Relaxed structures from a DFT study of a 5-layer stack of MoS2 in AbA CaC BcB AbA BaB stacking; sites lettered from the bottom, anions in capitals

They can include metastable forms, forms that only their symmetry keeps from distorting, and reference structures, such as a clean host or a free molecule. Many lattices were held, and may come from another functional.

A free-standing sheet (5 Mo and 10 S atoms), relaxed in r2SCAN+rVV10:
15
Lattice="2.7463 -1.5856 0 2.7463 1.5856 0 0 0 43" pbc="T T F"
S 0 0 7.51
Mo 1.831 0 9.068
S 0 0 10.627
S 3.662 0 13.728
Mo 0 0 15.287
S 3.662 0 16.845
S 1.831 0 19.937
Mo 3.662 0 21.496
S 1.831 0 23.053
S 0 0 26.146
Mo 1.831 0 27.705
S 0 0 29.264
S 1.831 0 32.386
Mo 0 0 33.945
S 1.831 0 35.504

A free-standing sheet (5 Mo and 10 S atoms), relaxed in rev-vdW-DF2:
15
Lattice="2.7394 -1.5816 0 2.7394 1.5816 0 0 0 43" pbc="T T F"
S 0 0 7.602
Mo 1.826 0 9.173
S 0 0 10.745
S 3.653 0 13.762
Mo 0 0 15.335
S 3.653 0 16.906
S 1.826 0 19.922
Mo 3.653 0 21.495
S 1.826 0 23.066
S 0 0 26.083
Mo 1.826 0 27.656
S 0 0 29.228
S 1.826 0 32.27
Mo 0 0 33.843
S 1.826 0 35.414

A free-standing sheet (5 Mo and 10 S atoms), relaxed in optB86b-vdW:
15
Lattice="2.7376 -1.5805 0 2.7376 1.5805 0 0 0 43" pbc="T T F"
S 0 0 7.562
Mo 1.825 0 9.134
S 0 0 10.706
S 3.65 0 13.742
Mo 0 0 15.315
S 3.65 0 16.887
S 1.825 0 19.922
Mo 3.65 0 21.495
S 1.825 0 23.067
S 0 0 26.103
Mo 1.825 0 27.676
S 0 0 29.248
S 1.825 0 32.309
Mo 0 0 33.882
S 1.825 0 35.453

A free-standing sheet (5 Mo and 10 S atoms), relaxed in LDA:
15
Lattice="2.7023 -1.5602 0 2.7023 1.5602 0 0 0 43" pbc="T T F"
S 0 0 7.913
Mo 1.802 0 9.47
S 0 0 11.028
S 3.603 0 13.922
Mo 0 0 15.481
S 3.603 0 17.038
S 1.802 0 19.934
Mo 3.603 0 21.493
S 1.802 0 23.05
S 0 0 25.948
Mo 1.802 0 27.507
S 0 0 29.066
S 1.802 0 31.991
Mo 0 0 33.551
S 1.802 0 35.107
